Relaxed structures from a DFT study of N2H4 adsorbed on Rh(111) precovered with 6.0 Cl per nm²

They can include metastable forms and reference structures, such as a clean host or a free molecule. Learned potentials proposed many of the starting structures, and made any amorphous part.

A slab (Cl6H4N2Rh64), relaxed in rev-vdW-DF2 with the first 32 atoms held:
76
Lattice="10.7803 0 0 -5.3901 9.336 0 0 0 22.5" pbc="T T F"
Rh 0 1.556 6
Rh 2.695 1.556 6
Rh 5.39 1.556 6
Rh 8.085 1.556 6
Rh -1.347 3.89 6
Rh 1.347 3.89 6
Rh 4.043 3.89 6
Rh 6.738 3.89 6
Rh -2.695 6.224 6
Rh 0 6.224 6
Rh 2.695 6.224 6
Rh 5.39 6.224 6
Rh -4.043 8.558 6
Rh -1.348 8.558 6
Rh 1.348 8.558 6
Rh 4.043 8.558 6
Rh 1.347 0.778 8.2
Rh 4.043 0.778 8.2
Rh 6.738 0.778 8.2
Rh 9.433 0.778 8.2
Rh 0 3.112 8.2
Rh 2.695 3.112 8.2
Rh 5.39 3.112 8.2
Rh 8.085 3.112 8.2
Rh -1.347 5.446 8.2
Rh 1.347 5.446 8.2
Rh 4.043 5.446 8.2
Rh 6.738 5.446 8.2
Rh -2.695 7.78 8.2
Rh 0 7.78 8.2
Rh 2.695 7.78 8.2
Rh 5.39 7.78 8.2
Rh 2.684 0.006 10.339
Rh 1.347 2.333 10.359
Rh 4.041 2.334 10.396
Rh 9.412 2.323 10.373
Rh 6.723 2.354 10.373
Rh -2.692 4.663 10.374
Rh -0.001 4.673 10.359
Rh 2.682 4.672 10.416
Rh 5.367 4.66 10.376
Rh -4.037 6.998 10.395
Rh -1.348 7.015 10.354
Rh 1.342 7.004 10.404
Rh 4.056 6.984 10.384
Rh 0.003 9.334 10.368
Rh 2.695 9.331 10.363
Rh 5.373 9.326 10.413
Rh -0.033 1.52 12.533
Rh 2.698 1.546 12.528
Rh 5.379 1.585 12.53
Rh 8.074 1.567 12.549
Rh -1.365 3.869 12.508
Rh 1.345 3.903 12.54
Rh -2.66 6.239 12.515
Rh -1.359 8.583 12.532
Rh 1.321 8.553 12.518
Rh 3.995 3.877 12.586
Rh 6.735 3.925 12.573
Rh 2.689 6.216 12.564
Rh 5.436 6.2 12.579
Rh -0.01 6.252 12.57
Rh 4.063 8.531 12.574
Rh -4.054 8.566 12.552
Cl -0.014 3.016 14.409
Cl 2.599 0.038 14.462
Cl 6.689 1.068 14.481
N 6.541 4.46 14.614
N 5.835 5.742 14.618
Cl -1.408 6.185 14.602
Cl 3.113 7.492 14.559
Cl 3.623 3.651 14.912
H 5.934 3.772 15.094
H 7.455 4.567 15.076
H 4.93 5.606 15.106
H 6.41 6.456 15.084

A slab (Cl6H4N2Rh64), relaxed in rev-vdW-DF2 with the first 32 atoms held:
76
Lattice="10.7803 0 0 -5.3901 9.336 0 0 0 22.5" pbc="T T F"
Rh 0 1.556 6
Rh 2.695 1.556 6
Rh 5.39 1.556 6
Rh 8.085 1.556 6
Rh -1.347 3.89 6
Rh 1.347 3.89 6
Rh 4.043 3.89 6
Rh 6.738 3.89 6
Rh -2.695 6.224 6
Rh 0 6.224 6
Rh 2.695 6.224 6
Rh 5.39 6.224 6
Rh -4.043 8.558 6
Rh -1.348 8.558 6
Rh 1.348 8.558 6
Rh 4.043 8.558 6
Rh 1.347 0.778 8.2
Rh 4.043 0.778 8.2
Rh 6.738 0.778 8.2
Rh 9.433 0.778 8.2
Rh 0 3.112 8.2
Rh 2.695 3.112 8.2
Rh 5.39 3.112 8.2
Rh 8.085 3.112 8.2
Rh -1.347 5.446 8.2
Rh 1.347 5.446 8.2
Rh 4.043 5.446 8.2
Rh 6.738 5.446 8.2
Rh -2.695 7.78 8.2
Rh 0 7.78 8.2
Rh 2.695 7.78 8.2
Rh 5.39 7.78 8.2
Rh 2.689 0.006 10.34
Rh 8.084 -0.001 10.363
Rh 1.349 2.33 10.359
Rh 4.046 2.333 10.401
Rh 9.412 2.324 10.374
Rh 6.723 2.357 10.379
Rh -2.693 4.664 10.375
Rh -0.003 4.67 10.358
Rh 2.682 4.667 10.41
Rh 5.367 4.662 10.375
Rh -4.037 7 10.394
Rh -1.349 7.015 10.353
Rh 1.34 6.998 10.386
Rh 4.055 6.986 10.379
Rh 0.01 9.333 10.384
Rh 5.374 9.328 10.411
Rh -0.034 1.523 12.533
Rh 2.703 1.546 12.531
Rh -1.368 3.871 12.508
Rh 1.345 3.899 12.538
Rh -2.663 6.245 12.517
Rh 2.684 6.203 12.544
Rh 1.326 8.543 12.516
Rh -1.354 8.587 12.537
Rh 5.395 1.581 12.553
Rh 8.061 1.574 12.563
Rh 3.993 3.883 12.584
Rh 6.728 3.942 12.575
Rh -0.016 6.248 12.563
Rh 5.425 6.214 12.576
Rh 4.063 8.546 12.561
Rh -4.054 8.57 12.551
Cl -0.022 3.018 14.407
Cl 2.601 0.045 14.464
Cl 2.864 7.623 14.472
Cl 6.705 1.344 14.564
N 6.521 4.512 14.613
N 5.801 5.786 14.619
Cl -1.404 6.2 14.602
Cl 3.587 3.712 14.909
H 5.927 3.811 15.093
H 7.434 4.626 15.076
H 4.901 5.632 15.11
H 6.369 6.505 15.083

A slab (Cl6H4N2Rh64), relaxed in rev-vdW-DF2 with the first 32 atoms held:
76
Lattice="10.7803 0 0 -5.3901 9.336 0 0 0 22.5" pbc="T T F"
Rh 0 1.556 6
Rh 2.695 1.556 6
Rh 5.39 1.556 6
Rh 8.085 1.556 6
Rh -1.347 3.89 6
Rh 1.347 3.89 6
Rh 4.043 3.89 6
Rh 6.738 3.89 6
Rh -2.695 6.224 6
Rh 0 6.224 6
Rh 2.695 6.224 6
Rh 5.39 6.224 6
Rh -4.043 8.558 6
Rh -1.348 8.558 6
Rh 1.348 8.558 6
Rh 4.043 8.558 6
Rh 1.347 0.778 8.2
Rh 4.043 0.778 8.2
Rh 6.738 0.778 8.2
Rh 9.433 0.778 8.2
Rh 0 3.112 8.2
Rh 2.695 3.112 8.2
Rh 5.39 3.112 8.2
Rh 8.085 3.112 8.2
Rh -1.347 5.446 8.2
Rh 1.347 5.446 8.2
Rh 4.043 5.446 8.2
Rh 6.738 5.446 8.2
Rh -2.695 7.78 8.2
Rh 0 7.78 8.2
Rh 2.695 7.78 8.2
Rh 5.39 7.78 8.2
Rh 2.691 0.002 10.358
Rh 5.405 0.001 10.367
Rh 8.083 0.021 10.376
Rh -1.349 2.347 10.409
Rh 1.342 2.336 10.361
Rh 4.036 2.326 10.382
Rh 6.73 2.344 10.414
Rh 0.001 4.663 10.379
Rh 2.689 4.69 10.367
Rh 5.372 4.656 10.368
Rh 8.072 4.664 10.369
Rh -4.032 7.005 10.407
Rh -1.352 7.017 10.369
Rh 1.34 7.005 10.369
Rh 4.056 6.999 10.371
Rh 5.368 9.329 10.376
Rh -0.03 1.568 12.543
Rh 2.684 1.552 12.502
Rh -1.337 3.876 12.548
Rh 4.008 3.891 12.528
Rh 0.01 6.24 12.528
Rh 2.693 6.227 12.515
Rh -2.691 6.26 12.53
Rh -4.054 8.534 12.549
Rh 1.347 8.57 12.521
Rh 4.055 8.558 12.536
Rh 5.391 1.548 12.559
Rh 8.085 1.591 12.595
Rh 1.356 3.915 12.559
Rh 6.691 3.901 12.581
Rh 5.423 6.204 12.582
Rh -1.329 8.566 12.552
Cl 1.206 0.696 14.427
Cl 2.767 7.732 14.439
Cl -1.342 5.534 14.458
Cl 4.759 0.375 14.559
Cl 2.816 3.895 14.616
N 6.33 4.373 14.627
N 5.654 5.678 14.644
Cl 8.252 1.901 14.892
H 5.718 3.661 15.049
H 7.219 4.402 15.148
H 4.734 5.581 15.102
H 6.234 6.358 15.15

A slab (Cl6H4N2Rh64), relaxed in rev-vdW-DF2 with the first 32 atoms held:
76
Lattice="10.7803 0 0 -5.3901 9.336 0 0 0 22.5" pbc="T T F"
Rh 0 1.556 6
Rh 2.695 1.556 6
Rh 5.39 1.556 6
Rh 8.085 1.556 6
Rh -1.347 3.89 6
Rh 1.347 3.89 6
Rh 4.043 3.89 6
Rh 6.738 3.89 6
Rh -2.695 6.224 6
Rh 0 6.224 6
Rh 2.695 6.224 6
Rh 5.39 6.224 6
Rh -4.043 8.558 6
Rh -1.348 8.558 6
Rh 1.348 8.558 6
Rh 4.043 8.558 6
Rh 1.347 0.778 8.2
Rh 4.043 0.778 8.2
Rh 6.738 0.778 8.2
Rh 9.433 0.778 8.2
Rh 0 3.112 8.2
Rh 2.695 3.112 8.2
Rh 5.39 3.112 8.2
Rh 8.085 3.112 8.2
Rh -1.347 5.446 8.2
Rh 1.347 5.446 8.2
Rh 4.043 5.446 8.2
Rh 6.738 5.446 8.2
Rh -2.695 7.78 8.2
Rh 0 7.78 8.2
Rh 2.695 7.78 8.2
Rh 5.39 7.78 8.2
Rh 0.002 0.008 10.376
Rh 2.68 0.002 10.41
Rh 1.345 2.336 10.358
Rh 4.054 2.32 10.367
Rh 9.408 2.334 10.369
Rh 6.732 2.35 10.369
Rh -2.695 4.679 10.402
Rh -0.004 4.674 10.354
Rh 2.684 4.665 10.379
Rh 5.37 4.666 10.368
Rh -1.343 7 10.369
Rh 1.352 7.019 10.369
Rh 4.045 6.991 10.403
Rh 6.732 7 10.382
Rh -0.013 9.327 10.381
Rh 2.704 9.331 10.373
Rh -0.012 1.557 12.52
Rh 5.384 1.555 12.519
Rh 8.082 1.576 12.53
Rh -1.373 3.901 12.539
Rh 1.34 3.893 12.5
Rh 4.02 3.87 12.527
Rh -2.656 6.227 12.54
Rh 0.026 6.241 12.544
Rh 1.36 8.553 12.526
Rh 2.726 1.55 12.569
Rh 6.734 3.923 12.579
Rh 2.696 6.236 12.563
Rh 5.385 6.172 12.576
Rh -1.362 8.544 12.569
Rh -4.079 8.595 12.562
Rh 4.058 8.557 12.556
Cl -0.128 3.119 14.427
Cl 6.778 0.863 14.451
Cl 3.454 2.821 14.622
N 6.426 4.389 14.637
N 5.666 5.645 14.629
Cl 1.447 6.317 14.573
Cl -2.128 7.347 14.61
Cl 5.281 8.747 14.609
H 5.866 3.651 15.091
H 7.312 4.529 15.138
H 4.764 5.505 15.105
H 6.201 6.393 15.098

A slab (Cl6H4N2Rh64), relaxed in rev-vdW-DF2 with the first 32 atoms held:
76
Lattice="10.7803 0 0 -5.3901 9.336 0 0 0 22.5" pbc="T T F"
Rh 0 1.556 6
Rh 2.695 1.556 6
Rh 5.39 1.556 6
Rh 8.085 1.556 6
Rh -1.347 3.89 6
Rh 1.347 3.89 6
Rh 4.043 3.89 6
Rh 6.738 3.89 6
Rh -2.695 6.224 6
Rh 0 6.224 6
Rh 2.695 6.224 6
Rh 5.39 6.224 6
Rh -4.043 8.558 6
Rh -1.348 8.558 6
Rh 1.348 8.558 6
Rh 4.043 8.558 6
Rh 1.347 0.778 8.2
Rh 4.043 0.778 8.2
Rh 6.738 0.778 8.2
Rh 9.433 0.778 8.2
Rh 0 3.112 8.2
Rh 2.695 3.112 8.2
Rh 5.39 3.112 8.2
Rh 8.085 3.112 8.2
Rh -1.347 5.446 8.2
Rh 1.347 5.446 8.2
Rh 4.043 5.446 8.2
Rh 6.738 5.446 8.2
Rh -2.695 7.78 8.2
Rh 0 7.78 8.2
Rh 2.695 7.78 8.2
Rh 5.39 7.78 8.2
Rh 4.041 2.329 10.333
Rh 8.076 0.017 10.377
Rh -1.336 2.324 10.38
Rh 1.352 2.33 10.39
Rh 6.737 2.342 10.384
Rh -2.698 4.671 10.361
Rh -0.018 4.657 10.379
Rh 2.691 4.671 10.358
Rh 5.387 4.667 10.365
Rh -4.048 7.021 10.37
Rh -1.355 6.99 10.413
Rh 1.333 7.009 10.363
Rh 4.036 6.988 10.391
Rh -2.692 9.331 10.397
Rh 0.003 9.33 10.412
Rh 5.374 9.327 10.365
Rh 2.72 1.571 12.524
Rh 8.09 1.572 12.544
Rh 1.333 3.865 12.524
Rh 4.043 3.891 12.533
Rh 6.716 3.894 12.508
Rh 2.707 6.204 12.524
Rh 5.36 6.238 12.536
Rh 4.016 8.552 12.529
Rh 0.046 1.525 12.581
Rh 5.382 1.56 12.552
Rh -1.342 3.867 12.558
Rh -2.699 6.246 12.552
Rh -0.035 6.217 12.55
Rh -1.33 8.533 12.594
Rh -4.067 8.58 12.565
Rh 1.355 8.593 12.572
Cl 1.285 5.347 14.416
Cl 4.024 2.42 14.46
Cl 6.636 5.669 14.468
N 0.361 1 14.638
Cl 8.553 2.85 14.573
Cl 2.84 8.505 14.609
N -4.357 9.038 14.613
Cl -1.298 8.329 14.92
H 10.225 0.925 15.107
H 0.949 1.686 15.127
H 5.834 8.333 15.076
H -3.416 9.066 15.06
